Crystal record: NaLiLa2Se4 (P4/mmm)

NaLiLa2Se4 was built from NaLiSc2Te4 (P4/mmm; itself a randomly generated crystal) by replacing Te by Se, then replacing Sc by La.

PBE: plane-wave DFT (VASP), gave the structure
PET-OMAD-S: machine-learned potential, relaxed for itself
LDA: plane-wave DFT (Quantum ESPRESSO), at the PBE geometry

Computing times, on virtual CPUs of a shared server
Method | k-points | One run
PBE (VASP) | 7×7×7 | not given
LDA (Quantum ESPRESSO) | 7×7×7 | 5 min on 2 CPUs
PET-OMAD-S | n/a | under 1 s on 1 CPU
One run is the wall time to compute the 8-atom cell from scratch, at fixed geometry with those k-points, plus any analysis of its bands, orbitals and charges, which differs between methods.

The crystal is tetragonal (P4/mmm). Its primitive cell in extended XYZ format, in Å:
8
Lattice="6.1265 0 0 0 6.1265 0 0 0 5.8598" pbc="T T T"
Li 0 0 2.93
Na 3.063 3.063 2.93
La 3.063 0 0
La 0 3.063 0
Se 3.063 3.063 0
Se 0 3.063 2.93
Se 3.063 0 2.93
Se 0 0 0

Na has 6 Se at 2.93 to 3.06 Å; Li has 6 Se at 2.93 to 3.06 Å; La has 6 Se at 2.93 to 3.06 Å.

Property | PBE | PET-OMAD-S | LDA
Band gap (eV) | 0.56 | n/a | 0.43
Formation energy (eV/atom) | −1.673 | −1.607 | n/a
Volume per atom (Å³) | 27.49 | 26.78 | n/a
Bulk modulus (GPa) | 50 | 46 | n/a
Shear modulus (GPa) | 27 | 19 | n/a

In PBE the gap is indirect; the valence edge is mainly Se p; the conduction edge is mainly La d. PBE in the program GPAW has no result, as it didn't converge within the allowed steps. MS2 in the program GPAW has no result, as it didn't converge within the allowed steps.

At 0 K, PET-OMAD-S finds it unstable, with imaginary vibration at the zone centre (down to 134i cm⁻¹).